Relaxed structures from a DFT study of Mo at the Σ5 (210)[001] symmetric tilt grain boundary in bcc W

They can include metastable forms and reference structures, such as a clean host or a free molecule. Learned potentials proposed many of the starting structures, and made any amorphous part.

A periodic cell (1 Mo and 127 W atoms), relaxed in r2SCAN:
128
Lattice="12.676 0 0 0 12.676 0 0 0 12.676" pbc="T T T"
Mo 0 0.001 0
W 3.169 0.001 0
W 6.338 0.001 0
W 9.506 0.001 0
W 0 3.17 0
W 3.168 3.169 0
W 6.338 3.169 0
W 9.507 3.169 0
W 0 6.338 0
W 3.169 6.338 0
W 6.338 6.338 0
W 9.507 6.338 0
W 0 9.507 0
W 3.168 9.508 0
W 6.338 9.508 0
W 9.507 9.508 0
W 1.583 1.584 1.583
W 4.753 1.585 1.584
W 7.922 1.585 1.584
W 11.092 1.584 1.583
W 1.584 4.754 1.584
W 4.753 4.754 1.584
W 7.922 4.754 1.584
W 11.091 4.754 1.584
W 1.584 7.923 1.584
W 4.753 7.923 1.584
W 7.922 7.923 1.584
W 11.091 7.923 1.584
W 1.583 11.093 1.583
W 4.753 11.092 1.584
W 7.922 11.092 1.584
W 11.092 11.093 1.583
W 0 0.001 3.169
W 3.168 0 3.168
W 6.338 0 3.169
W 9.507 0 3.168
W 0 3.169 3.168
W 3.168 3.169 3.168
W 6.338 3.17 3.169
W 9.507 3.169 3.168
W 0 6.338 3.168
W 3.169 6.338 3.169
W 6.338 6.338 3.168
W 9.507 6.338 3.169
W 0 9.508 3.168
W 3.168 9.508 3.168
W 6.338 9.507 3.169
W 9.507 9.508 3.168
W 1.584 1.585 4.753
W 4.753 1.585 4.753
W 7.922 1.585 4.753
W 11.091 1.585 4.753
W 1.584 4.754 4.753
W 4.753 4.754 4.753
W 7.922 4.754 4.753
W 11.091 4.754 4.753
W 1.584 7.923 4.753
W 4.753 7.923 4.753
W 7.922 7.923 4.753
W 11.091 7.923 4.753
W 1.584 11.092 4.753
W 4.753 11.092 4.753
W 7.922 11.092 4.753
W 11.091 11.092 4.753
W 0 0 6.338
W 3.169 0 6.338
W 6.338 0 6.338
W 9.507 0 6.338
W 0 3.169 6.338
W 3.169 3.17 6.338
W 6.338 3.169 6.338
W 9.506 3.17 6.338
W 0 6.338 6.338
W 3.168 6.338 6.338
W 6.338 6.338 6.338
W 9.507 6.339 6.338
W 0 9.508 6.338
W 3.169 9.507 6.338
W 6.338 9.508 6.338
W 9.507 9.507 6.338
W 1.584 1.585 7.922
W 4.753 1.585 7.922
W 7.922 1.585 7.922
W 11.091 1.585 7.922
W 1.584 4.754 7.922
W 4.753 4.754 7.922
W 7.922 4.754 7.922
W 11.091 4.754 7.922
W 1.584 7.923 7.922
W 4.753 7.923 7.922
W 7.922 7.923 7.922
W 11.091 7.923 7.922
W 1.584 11.092 7.922
W 4.753 11.092 7.922
W 7.922 11.092 7.922
W 11.091 11.092 7.922
W 0 0 9.506
W 3.168 0 9.507
W 6.338 0.001 9.507
W 9.507 0 9.507
W 0 3.169 9.507
W 3.168 3.169 9.507
W 6.338 3.17 9.506
W 9.507 3.169 9.507
W 0 6.338 9.507
W 3.169 6.338 9.506
W 6.338 6.338 9.507
W 9.507 6.338 9.506
W 0 9.508 9.507
W 3.168 9.508 9.507
W 6.338 9.507 9.506
W 9.507 9.508 9.507
W 1.583 1.584 11.092
W 4.753 1.585 11.091
W 7.922 1.585 11.091
W 11.092 1.584 11.092
W 1.584 4.754 11.091
W 4.753 4.754 11.091
W 7.922 4.754 11.091
W 11.091 4.754 11.091
W 1.584 7.923 11.091
W 4.753 7.923 11.091
W 7.922 7.923 11.091
W 11.091 7.923 11.091
W 1.583 11.093 11.092
W 4.753 11.092 11.091
W 7.922 11.092 11.091
W 11.092 11.093 11.092

A periodic cell (1 Mo and 128 W atoms), relaxed in r2SCAN:
129
Lattice="12.676 0 0 0 12.676 0 0 0 12.676" pbc="T T T"
W 12.569 0.007 0.003
W 3.155 3.27 0.004
W 6.344 9.493 0.003
W 3.862 11.963 0.285
W 4.737 1.586 1.581
W 7.92 1.592 1.588
W 11.057 1.6 1.592
W 1.56 4.781 1.592
W 4.746 4.761 1.587
W 7.91 4.751 1.58
W 11.075 4.761 1.577
W 1.568 7.916 1.589
W 4.761 7.891 1.603
W 7.935 7.902 1.576
W 11.085 7.928 1.578
W 1.572 11.1 1.583
W 7.948 11.076 1.604
W 11.076 11.091 1.587
W 1.466 1.695 1.798
W 4.993 10.852 1.959
W 6.382 0.022 3.222
W 9.502 0.003 3.172
W 3.166 3.199 3.193
W 6.323 3.17 3.164
W 9.486 3.177 3.167
W 12.625 3.211 3.207
W 3.157 6.335 3.172
W 6.339 6.317 3.176
W 9.502 6.334 3.161
W 12.658 6.351 3.166
W 3.138 9.456 3.218
W 9.52 9.497 3.177
W 12.664 9.513 3.164
W 3.161 12.675 3.181
W 12.637 12.67 3.194
W 6.444 9.394 3.277
W 7.909 4.751 4.75
W 11.065 4.773 4.749
W 11.086 7.929 4.749
W 1.567 1.594 4.781
W 4.741 1.587 4.756
W 7.913 1.597 4.756
W 11.068 1.593 4.756
W 1.568 4.77 4.755
W 4.747 4.755 4.754
W 1.564 7.924 4.757
W 4.745 7.898 4.777
W 7.946 7.891 4.776
W 1.574 11.094 4.756
W 4.751 11.086 4.804
W 7.939 11.091 4.778
W 11.082 11.09 4.753
W 3.156 0.004 6.333
W 6.332 0.006 6.342
W 9.493 0.005 6.333
W 12.654 0.002 6.326
W 3.157 3.182 6.326
W 6.323 3.172 6.333
W 9.478 3.177 6.326
W 12.645 3.191 6.32
W 3.156 6.343 6.333
W 6.328 6.329 6.34
W 9.493 6.343 6.332
W 12.659 6.358 6.327
W 3.156 9.504 6.341
W 6.342 9.495 6.346
W 9.509 9.508 6.34
W 12.665 9.513 6.333
W 1.562 1.598 7.861
W 4.738 1.59 7.911
W 7.904 1.595 7.914
W 11.047 1.594 7.887
W 1.566 4.789 7.889
W 4.748 4.762 7.91
W 7.901 4.757 7.917
W 11.039 4.797 7.887
W 1.565 7.932 7.914
W 4.743 7.915 7.911
W 7.922 7.914 7.918
W 11.078 7.934 7.916
W 1.571 11.098 7.911
W 4.745 11.091 7.891
W 7.919 11.093 7.911
W 11.074 11.087 7.911
W 3.177 3.229 9.449
W 12.533 3.301 9.384
W 12.604 12.659 9.444
W 3.155 0.007 9.489
W 6.35 0.015 9.476
W 9.484 0.005 9.495
W 6.323 3.172 9.503
W 9.466 3.188 9.49
W 6.33 6.335 9.501
W 3.156 6.352 9.495
W 9.485 6.351 9.505
W 12.649 6.37 9.492
W 3.146 9.487 9.477
W 6.364 9.473 9.459
W 9.501 9.507 9.5
W 12.664 9.515 9.503
W 1.305 1.845 10.679
W 4.849 10.987 10.883
W 4.742 1.588 11.085
W 7.911 1.593 11.08
W 11.037 1.609 11.061
W 1.551 4.797 11.063
W 4.745 4.772 11.078
W 7.902 4.758 11.088
W 11.052 4.784 11.093
W 1.566 7.925 11.08
W 4.753 7.906 11.075
W 7.915 7.922 11.09
W 11.078 7.934 11.087
W 1.571 11.098 11.086
W 7.93 11.084 11.074
W 11.065 11.092 11.079
Mo 2.39 0.785 12.362
W 6.406 -0.001 12.666
W 9.49 0.004 12.671
W 6.32 3.166 12.672
W 9.487 3.175 12.67
W 12.654 3.182 12.663
W 3.156 6.346 12.671
W 6.328 6.335 12.673
W 9.494 6.342 12.672
W 12.66 6.35 12.67
W 3.16 9.428 12.664
W 9.502 9.509 12.674
W 12.669 9.518 12.671

A periodic cell (1 Mo and 145 W atoms), relaxed in r2SCAN with the first 21 atoms held:
146
Lattice="12.676 0 0 0 7.0861 0 0 0 26.4684" pbc="T T T"
W 3.169 1.642 0
W 10.769 1.749 0.143
W 0.669 1.755 0.319
W 5.544 4.136 1.034
W 2.366 4.169 1.057
W 8.754 4.179 1.052
W 11.907 4.211 1.064
W 7.132 6.47 1.429
W 4.016 6.428 1.463
W 10.299 6.393 1.517
W 0.834 6.362 1.565
W 5.504 6.362 24.903
W 2.322 6.428 25.006
W 8.715 6.393 24.951
W 11.882 6.47 25.039
W 0.794 4.136 25.435
W 3.972 4.169 25.412
W 7.107 4.211 25.404
W 10.26 4.179 25.416
W 5.669 1.755 26.15
W 8.245 1.749 26.325
W 5.555 1.444 2.3
W 8.781 1.417 2.394
W 2.381 1.396 2.487
W 11.9 1.382 2.523
W 0.797 3.531 3.139
W 3.962 3.547 3.109
W 10.333 3.546 3.12
W 7.152 3.551 3.093
W 5.559 5.704 3.709
W 8.727 5.697 3.739
W 2.39 5.683 3.772
W 11.899 5.68 3.785
W 0.806 0.697 4.535
W 3.98 0.703 4.489
W 7.136 0.708 4.459
W 10.305 0.7 4.509
W 2.386 2.839 5.246
W 5.552 2.842 5.191
W 8.723 2.841 5.204
W 11.894 2.841 5.258
W 0.801 4.969 5.918
W 3.967 4.969 5.891
W 7.132 4.974 5.872
W 10.305 4.971 5.897
W 5.544 0.008 6.589
W 8.712 0.007 6.597
W 11.892 0 6.644
W 2.384 7.084 6.645
W 3.962 2.122 7.342
W 7.128 2.123 7.318
W 10.299 2.121 7.343
W 0.796 2.119 7.364
W 2.378 4.25 8.042
W 5.543 4.253 7.988
W 8.71 4.253 7.983
W 11.881 4.251 8.036
W 3.95 6.389 8.745
W 7.12 6.395 8.705
W 10.3 6.393 8.733
W 0.792 6.384 8.777
W 2.37 1.389 9.521
W 5.538 1.409 9.461
W 8.705 1.412 9.457
W 11.879 1.397 9.503
W 0.779 3.541 10.14
W 3.968 3.545 10.124
W 10.271 3.547 10.118
W 7.127 3.56 10.097
W 8.7 5.707 10.722
W 5.541 5.697 10.752
W 2.378 5.651 10.923
W 11.823 5.673 10.85
W 7.106 0.729 11.678
W 10.317 0.699 11.732
W 0.797 0.616 11.807
W 3.92 0.675 11.758
W 2.386 2.946 12.196
W 5.558 2.905 12.173
W 8.696 2.89 12.175
W 11.852 2.937 12.188
W 7.198 5.326 12.911
W 9.775 5.381 13.119
Mo 4.707 5.431 13.219
W 12.303 5.37 13.399
W 2.223 5.326 13.539
W 0.799 2.885 14.294
W 3.939 2.912 14.292
W 10.329 2.929 14.287
W 7.123 2.953 14.268
W 8.701 0.628 14.667
W 5.584 0.666 14.694
W 2.401 0.723 14.778
W 11.863 0.708 14.761
W 7.138 5.649 15.527
W 10.348 5.68 15.649
W 3.952 5.692 15.7
W 0.793 5.709 15.757
W 5.536 3.545 16.334
W 8.728 3.542 16.332
W 2.365 3.558 16.366
W 11.903 3.551 16.361
W 7.134 1.388 16.938
W 0.79 1.414 17.018
W 3.961 1.407 16.992
W 10.3 1.401 16.984
W 5.555 6.39 17.708
W 8.715 6.386 17.699
W 2.376 6.396 17.756
W 11.879 6.393 17.753
W 7.131 4.25 18.417
W 0.788 4.252 18.495
W 3.958 4.254 18.459
W 10.299 4.254 18.455
W 2.369 2.122 19.143
W 5.543 2.121 19.111
W 8.712 2.123 19.112
W 11.876 2.123 19.141
W 3.955 0.003 19.847
W 7.131 7.085 19.813
W 0.778 0.009 19.887
W 10.293 0.005 19.853
W 2.366 4.973 20.587
W 5.54 4.971 20.554
W 8.71 4.972 20.562
W 11.874 4.972 20.593
W 3.951 2.839 21.234
W 7.123 2.842 21.206
W 0.777 2.843 21.283
W 10.286 2.841 21.253
W 5.536 0.697 21.936
W 2.352 0.703 21.987
W 8.708 0.702 21.953
W 11.87 0.709 22.007
W 3.949 5.684 22.703
W 7.12 5.68 22.681
W 10.285 5.696 22.723
W 0.775 5.705 22.762
W 5.544 3.532 23.331
W 8.682 3.546 23.344
W 2.374 3.548 23.364
W 11.858 3.552 23.374
W 7.115 1.383 23.946
W 3.958 1.398 23.983
W 10.231 1.416 24.072
W 0.778 1.445 24.172

A periodic cell (1 Mo and 145 W atoms), relaxed in r2SCAN with the first 21 atoms held:
146
Lattice="12.676 0 0 0 7.0861 0 0 0 26.4684" pbc="T T T"
W 3.169 1.642 0
W 10.769 1.749 0.143
W 0.669 1.755 0.319
W 5.544 4.136 1.034
W 2.366 4.169 1.057
W 8.754 4.179 1.052
W 11.907 4.211 1.064
W 7.132 6.47 1.429
W 4.016 6.428 1.463
W 10.299 6.393 1.517
W 0.834 6.362 1.565
W 5.504 6.362 24.903
W 2.322 6.428 25.006
W 8.715 6.393 24.951
W 11.882 6.47 25.039
W 0.794 4.136 25.435
W 3.972 4.169 25.412
W 7.107 4.211 25.404
W 10.26 4.179 25.416
W 5.669 1.755 26.15
W 8.245 1.749 26.325
W 5.564 1.444 2.297
W 8.79 1.416 2.396
W 2.387 1.396 2.487
W 11.906 1.381 2.523
W 0.804 3.531 3.139
W 3.97 3.546 3.106
W 7.163 3.55 3.094
W 10.342 3.544 3.122
W 5.575 5.702 3.707
W 8.742 5.694 3.743
W 2.401 5.681 3.768
W 11.909 5.678 3.787
W 0.817 0.695 4.535
W 3.995 0.7 4.484
W 7.155 0.706 4.459
W 10.32 0.699 4.513
W 2.401 2.836 5.241
W 5.572 2.839 5.186
W 8.743 2.838 5.21
W 11.909 2.839 5.263
W 0.818 4.966 5.918
W 3.988 4.966 5.885
W 7.156 4.97 5.873
W 10.325 4.969 5.903
W 5.572 0.004 6.581
W 8.74 0.002 6.606
W 2.403 7.082 6.631
W 11.91 7.081 6.655
W 3.987 2.116 7.333
W 7.156 2.118 7.319
W 0.817 2.115 7.364
W 10.324 2.118 7.351
W 2.406 4.248 8.025
W 5.573 4.247 7.975
W 8.74 4.249 7.997
W 11.91 4.245 8.051
W 3.985 6.386 8.723
W 7.157 6.39 8.706
W 0.818 6.38 8.776
W 10.333 6.385 8.753
W 5.572 1.408 9.45
W 2.402 1.393 9.492
W 8.739 1.403 9.47
W 11.911 1.382 9.529
W 0.825 3.536 10.14
W 4.004 3.541 10.112
W 10.31 3.539 10.13
W 7.142 3.554 10.098
W 5.57 5.704 10.717
W 2.453 5.671 10.835
W 8.731 5.688 10.756
W 11.911 5.643 10.939
W 3.96 0.694 11.716
W 7.174 0.722 11.681
W 0.795 0.618 11.807
W 10.355 0.664 11.768
W 2.416 2.912 12.182
W 5.567 2.874 12.172
W 8.706 2.915 12.176
W 11.883 2.948 12.2
W 7.015 5.322 12.914
W 4.424 5.346 13.095
Mo 9.493 5.453 13.237
W 1.886 5.35 13.366
W 11.975 5.321 13.556
W 0.767 2.877 14.297
W 3.919 2.916 14.286
W 7.129 2.946 14.269
W 10.305 2.911 14.292
W 5.539 0.617 14.661
W 2.375 0.694 14.748
W 8.657 0.666 14.701
W 11.839 0.723 14.79
W 7.101 5.643 15.532
W 3.879 5.67 15.63
W 0.763 5.705 15.749
W 10.277 5.689 15.714
W 5.509 3.536 16.328
W 8.701 3.54 16.339
W 2.33 3.542 16.355
W 11.866 3.555 16.371
W 7.098 1.383 16.94
W 0.762 1.408 17.018
W 3.93 1.392 16.975
W 10.271 1.404 16.999
W 2.351 6.387 17.745
W 5.517 6.38 17.692
W 8.678 6.386 17.715
W 11.854 6.39 17.762
W 3.929 4.248 18.442
W 7.101 4.246 18.418
W 0.763 4.247 18.493
W 10.271 4.249 18.472
W 2.347 2.117 19.135
W 5.517 2.115 19.105
W 8.686 2.119 19.118
W 11.855 2.119 19.15
W 3.932 7.083 19.837
W 7.102 7.081 19.813
W 0.763 0.005 19.887
W 10.272 0.003 19.863
W 2.349 4.967 20.583
W 5.518 4.966 20.55
W 8.688 4.97 20.566
W 11.857 4.971 20.596
W 3.935 2.836 21.228
W 7.103 2.838 21.206
W 0.764 2.84 21.283
W 10.269 2.838 21.259
W 5.519 0.695 21.933
W 2.341 0.701 21.984
W 8.692 0.699 21.956
W 11.858 0.706 22.009
W 3.937 5.682 22.7
W 7.104 5.677 22.681
W 10.273 5.693 22.726
W 0.765 5.703 22.762
W 5.534 3.531 23.329
W 8.672 3.545 23.346
W 2.367 3.547 23.363
W 11.851 3.55 23.375
W 7.107 1.381 23.946
W 3.951 1.398 23.982
W 10.224 1.415 24.072
W 0.773 1.444 24.172

A periodic cell (1 Mo and 145 W atoms), relaxed in r2SCAN with the first 21 atoms held:
146
Lattice="12.676 0 0 0 7.0861 0 0 0 26.4684" pbc="T T T"
W 3.169 1.642 0
W 10.769 1.749 0.143
W 0.669 1.755 0.319
W 5.544 4.136 1.034
W 2.366 4.169 1.057
W 8.754 4.179 1.052
W 11.907 4.211 1.064
W 7.132 6.47 1.429
W 4.016 6.428 1.463
W 10.299 6.393 1.517
W 0.834 6.362 1.565
W 5.504 6.362 24.903
W 2.322 6.428 25.006
W 8.715 6.393 24.951
W 11.882 6.47 25.039
W 0.794 4.136 25.435
W 3.972 4.169 25.412
W 7.107 4.211 25.404
W 10.26 4.179 25.416
W 5.669 1.755 26.15
W 8.245 1.749 26.325
W 5.563 1.444 2.297
W 8.79 1.417 2.396
W 2.386 1.397 2.486
W 11.906 1.382 2.522
W 0.803 3.531 3.139
W 3.969 3.547 3.105
W 10.341 3.545 3.122
W 7.162 3.551 3.093
W 5.573 5.703 3.705
W 8.74 5.696 3.742
W 2.399 5.682 3.768
W 11.908 5.679 3.787
W 0.815 0.697 4.534
W 3.993 0.701 4.483
W 7.153 0.708 4.458
W 10.318 0.701 4.513
W 2.399 2.838 5.24
W 5.57 2.841 5.184
W 8.741 2.84 5.209
W 11.907 2.841 5.263
W 0.815 4.968 5.917
W 3.985 4.969 5.883
W 7.154 4.972 5.871
W 10.323 4.971 5.902
W 5.57 0.007 6.579
W 8.738 0.005 6.604
W 2.399 7.085 6.631
W 11.907 7.083 6.655
W 3.984 2.119 7.332
W 7.153 2.122 7.317
W 0.814 2.118 7.364
W 10.321 2.121 7.351
W 2.402 4.25 8.025
W 5.569 4.251 7.972
W 8.736 4.253 7.995
W 11.907 4.249 8.051
W 3.98 6.39 8.721
W 7.152 6.394 8.7
W 0.814 6.381 8.774
W 10.331 6.389 8.752
W 5.568 1.412 9.447
W 2.399 1.396 9.492
W 8.735 1.407 9.468
W 11.907 1.387 9.53
W 0.821 3.541 10.142
W 3.999 3.546 10.111
W 10.306 3.544 10.13
W 7.137 3.558 10.096
W 5.566 5.709 10.711
W 8.72 5.693 10.75
W 2.451 5.675 10.835
W 11.899 5.648 10.941
W 3.964 0.697 11.71
W 7.169 0.728 11.675
Mo 0.789 0.615 11.804
W 10.347 0.662 11.769
W 2.414 2.911 12.18
W 5.565 2.88 12.171
W 8.702 2.924 12.177
W 11.882 2.958 12.199
W 6.993 5.338 12.919
W 4.413 5.347 13.089
W 9.492 5.449 13.238
W 1.893 5.33 13.371
W 11.993 5.324 13.554
W 0.768 2.873 14.301
W 3.921 2.914 14.285
W 10.309 2.915 14.29
W 7.131 2.953 14.268
W 5.545 0.615 14.662
W 8.658 0.661 14.697
W 2.38 0.691 14.755
W 11.841 0.723 14.8
W 7.113 5.643 15.534
W 3.884 5.67 15.629
W 10.287 5.691 15.722
W 0.768 5.708 15.753
W 5.513 3.537 16.327
W 8.706 3.54 16.339
W 2.333 3.543 16.356
W 11.87 3.556 16.373
W 7.101 1.385 16.94
W 0.766 1.409 17.022
W 3.934 1.393 16.975
W 10.275 1.406 17.002
W 2.355 6.388 17.747
W 5.521 6.381 17.692
W 8.681 6.387 17.718
W 11.86 6.391 17.768
W 3.933 4.248 18.442
W 7.105 4.247 18.419
W 0.767 4.248 18.496
W 10.275 4.251 18.475
W 2.351 2.118 19.136
W 5.52 2.117 19.105
W 8.689 2.12 19.118
W 11.858 2.12 19.151
W 3.936 7.084 19.837
W 7.104 7.082 19.814
W 0.766 0.005 19.889
W 10.274 0.004 19.865
W 2.352 4.968 20.584
W 5.521 4.967 20.551
W 8.69 4.97 20.566
W 11.86 4.971 20.598
W 3.937 2.837 21.228
W 7.105 2.839 21.206
W 0.766 2.84 21.285
W 10.271 2.839 21.26
W 5.521 0.696 21.934
W 2.343 0.701 21.985
W 8.694 0.7 21.956
W 11.86 0.707 22.01
W 3.939 5.683 22.701
W 7.106 5.677 22.681
W 10.275 5.694 22.727
W 0.766 5.704 22.763
W 5.536 3.531 23.33
W 8.674 3.545 23.346
W 2.368 3.547 23.363
W 11.852 3.55 23.376
W 7.107 1.381 23.946
W 3.952 1.398 23.983
W 10.224 1.415 24.073
W 0.774 1.444 24.172

A periodic cell (1 Mo and 145 W atoms), relaxed in r2SCAN with the first 21 atoms held:
146
Lattice="12.676 0 0 0 7.0861 0 0 0 26.4684" pbc="T T T"
W 3.169 1.642 0
W 10.769 1.749 0.143
W 0.669 1.755 0.319
W 5.544 4.136 1.034
W 2.366 4.169 1.057
W 8.754 4.179 1.052
W 11.907 4.211 1.064
W 7.132 6.47 1.429
W 4.016 6.428 1.463
W 10.299 6.393 1.517
W 0.834 6.362 1.565
W 5.504 6.362 24.903
W 2.322 6.428 25.006
W 8.715 6.393 24.951
W 11.882 6.47 25.039
W 0.794 4.136 25.435
W 3.972 4.169 25.412
W 7.107 4.211 25.404
W 10.26 4.179 25.416
W 5.669 1.755 26.15
W 8.245 1.749 26.325
W 5.563 1.444 2.297
W 8.789 1.417 2.395
W 2.385 1.397 2.487
W 11.905 1.381 2.522
W 0.803 3.531 3.139
W 3.969 3.547 3.106
W 10.34 3.545 3.122
W 7.161 3.55 3.093
W 5.572 5.703 3.705
W 8.74 5.695 3.743
W 2.399 5.682 3.768
W 11.907 5.679 3.787
W 0.814 0.697 4.534
W 3.993 0.701 4.483
W 7.152 0.707 4.458
W 10.317 0.7 4.513
W 2.398 2.837 5.24
W 5.569 2.841 5.184
W 8.74 2.84 5.209
W 11.906 2.84 5.263
W 0.815 4.968 5.917
W 3.984 4.968 5.883
W 7.153 4.972 5.871
W 10.322 4.97 5.902
W 5.568 0.006 6.579
W 8.737 0.004 6.604
W 2.398 7.085 6.63
W 11.906 7.083 6.655
W 3.982 2.118 7.331
W 7.152 2.121 7.317
W 0.813 2.118 7.364
W 10.32 2.12 7.352
W 5.567 4.25 7.971
W 2.401 4.25 8.025
W 8.735 4.252 7.995
W 11.906 4.248 8.052
W 3.978 6.389 8.721
W 7.151 6.393 8.7
W 0.812 6.382 8.775
W 10.329 6.386 8.752
W 5.566 1.411 9.447
W 2.397 1.395 9.492
W 8.733 1.406 9.469
W 11.905 1.385 9.532
W 0.819 3.539 10.141
W 3.998 3.544 10.111
W 10.304 3.543 10.13
W 7.136 3.558 10.097
W 5.561 5.708 10.71
W 8.716 5.692 10.749
W 2.446 5.674 10.835
W 11.899 5.646 10.941
W 3.957 0.696 11.716
W 7.161 0.727 11.67
W 0.795 0.619 11.801
Mo 10.352 0.654 11.776
W 2.413 2.913 12.181
W 5.564 2.881 12.171
W 8.701 2.92 12.175
W 11.881 2.955 12.199
W 6.995 5.34 12.917
W 4.416 5.35 13.09
W 9.493 5.426 13.236
W 1.894 5.348 13.372
W 11.995 5.325 13.553
W 0.769 2.876 14.297
W 3.923 2.918 14.285
W 10.309 2.91 14.293
W 7.133 2.953 14.267
W 5.544 0.616 14.662
W 2.382 0.694 14.748
W 8.66 0.658 14.703
W 11.849 0.724 14.801
W 7.114 5.644 15.533
W 3.886 5.671 15.63
W 10.289 5.694 15.718
W 0.77 5.706 15.755
W 5.515 3.538 16.327
W 8.707 3.542 16.34
W 2.335 3.543 16.356
W 11.871 3.557 16.372
W 7.103 1.385 16.939
W 0.768 1.41 17.021
W 3.936 1.394 16.975
W 10.277 1.406 17.003
W 2.357 6.389 17.746
W 5.523 6.381 17.692
W 8.683 6.387 17.718
W 11.86 6.392 17.768
W 3.935 4.249 18.443
W 7.106 4.248 18.419
W 0.768 4.248 18.496
W 10.277 4.251 18.474
W 2.352 2.118 19.136
W 5.521 2.117 19.105
W 8.69 2.121 19.118
W 11.859 2.121 19.151
W 3.937 7.084 19.837
W 7.106 7.082 19.814
W 0.767 0.006 19.889
W 10.275 0.004 19.865
W 2.353 4.968 20.584
W 5.522 4.967 20.551
W 8.691 4.97 20.567
W 11.861 4.971 20.598
W 3.938 2.837 21.228
W 7.106 2.839 21.206
W 0.767 2.84 21.285
W 10.272 2.839 21.26
W 5.522 0.696 21.934
W 2.344 0.701 21.985
W 8.694 0.7 21.956
W 11.86 0.707 22.01
W 3.94 5.683 22.701
W 7.106 5.678 22.681
W 10.275 5.694 22.727
W 0.767 5.704 22.763
W 5.536 3.531 23.33
W 8.674 3.545 23.346
W 2.369 3.547 23.363
W 11.853 3.55 23.376
W 7.108 1.381 23.946
W 3.952 1.398 23.982
W 10.225 1.415 24.073
W 0.774 1.444 24.172

A periodic cell (1 Mo and 145 W atoms), relaxed in r2SCAN with the first 21 atoms held:
146
Lattice="12.676 0 0 0 7.0861 0 0 0 26.4684" pbc="T T T"
W 3.169 1.642 0
W 10.769 1.749 0.143
W 0.669 1.755 0.319
W 5.544 4.136 1.034
W 2.366 4.169 1.057
W 8.754 4.179 1.052
W 11.907 4.211 1.064
W 7.132 6.47 1.429
W 4.016 6.428 1.463
W 10.299 6.393 1.517
W 0.834 6.362 1.565
W 5.504 6.362 24.903
W 2.322 6.428 25.006
W 8.715 6.393 24.951
W 11.882 6.47 25.039
W 0.794 4.136 25.435
W 3.972 4.169 25.412
W 7.107 4.211 25.404
W 10.26 4.179 25.416
W 5.669 1.755 26.15
W 8.245 1.749 26.325
W 5.568 1.445 2.298
W 8.789 1.417 2.397
W 2.388 1.398 2.484
W 11.904 1.383 2.522
W 0.802 3.533 3.135
W 3.974 3.547 3.105
W 10.338 3.545 3.124
W 7.164 3.552 3.098
W 5.579 5.705 3.71
W 8.739 5.696 3.749
W 2.404 5.683 3.761
W 11.903 5.68 3.784
W 0.815 0.696 4.526
W 4.002 0.702 4.482
W 7.158 0.709 4.467
W 10.313 0.701 4.517
W 2.404 2.84 5.228
W 5.579 2.841 5.191
W 8.741 2.841 5.223
W 11.904 2.841 5.257
W 0.816 4.97 5.907
W 3.996 4.971 5.881
W 7.16 4.971 5.884
W 10.319 4.97 5.907
W 2.409 0.003 6.611
W 5.586 0.007 6.59
W 8.737 0.001 6.631
W 11.897 0 6.643
W 0.816 2.119 7.348
W 3.994 2.121 7.325
W 7.16 2.122 7.336
W 10.318 2.12 7.358
W 8.74 4.25 8.033
W 2.408 4.252 7.992
W 5.578 4.252 7.989
W 11.908 4.252 8.035
W 0.813 6.392 8.736
W 3.996 6.394 8.711
W 7.168 6.388 8.74
W 10.321 6.383 8.772
W 2.406 1.412 9.461
W 5.577 1.407 9.463
W 8.741 1.388 9.516
W 11.905 1.397 9.501
W 0.836 3.546 10.12
W 7.143 3.545 10.121
W 10.33 3.541 10.137
W 3.979 3.558 10.1
W 2.405 5.709 10.725
W 5.569 5.694 10.751
W 11.961 5.675 10.848
W 8.736 5.649 10.926
W 0.791 0.697 11.73
W 4.006 0.728 11.684
W 10.304 0.621 11.803
W 7.187 0.677 11.754
W 2.402 2.882 12.175
W 5.541 2.916 12.174
W 11.922 2.924 12.185
W 8.714 2.95 12.195
W 3.878 5.325 12.912
W 1.293 5.356 13.114
Mo 6.36 5.457 13.223
W 11.434 5.357 13.386
W 8.84 5.328 13.542
W 0.754 2.919 14.29
W 3.96 2.95 14.27
W 7.142 2.92 14.288
W 10.28 2.882 14.294
W 2.373 0.628 14.668
W 5.489 0.67 14.699
W 8.671 0.724 14.775
W 11.885 0.704 14.756
W 3.929 5.647 15.53
W 0.719 5.677 15.643
W 7.113 5.692 15.703
W 10.277 5.709 15.751
W 2.342 3.541 16.336
W 5.531 3.545 16.335
W 11.844 3.549 16.359
W 8.704 3.557 16.363
W 3.928 1.386 16.944
W 0.768 1.397 16.987
W 7.102 1.407 16.986
W 10.28 1.412 17.013
W 2.349 6.384 17.704
W 5.506 6.39 17.71
W 8.69 6.395 17.749
W 11.868 6.391 17.751
W 3.929 4.25 18.424
W 0.766 4.251 18.46
W 7.103 4.252 18.454
W 10.279 4.251 18.487
W 2.348 2.12 19.12
W 5.513 2.121 19.111
W 8.692 2.12 19.135
W 11.864 2.122 19.14
W 7.099 0.002 19.837
W 3.922 7.084 19.823
W 0.771 0.005 19.867
W 10.287 0.006 19.872
W 2.348 4.97 20.572
W 5.514 4.97 20.555
W 8.693 4.973 20.575
W 11.866 4.971 20.592
W 3.931 2.84 21.222
W 7.101 2.84 21.218
W 0.769 2.842 21.27
W 10.277 2.84 21.265
W 5.514 0.697 21.937
W 2.341 0.704 21.976
W 8.697 0.7 21.962
W 11.865 0.709 22.005
W 3.932 5.684 22.697
W 7.104 5.679 22.687
W 10.28 5.695 22.73
W 0.768 5.705 22.755
W 5.533 3.532 23.331
W 8.675 3.546 23.349
W 2.367 3.548 23.358
W 11.856 3.552 23.373
W 7.107 1.382 23.946
W 3.949 1.399 23.982
W 10.228 1.416 24.075
W 0.776 1.445 24.169
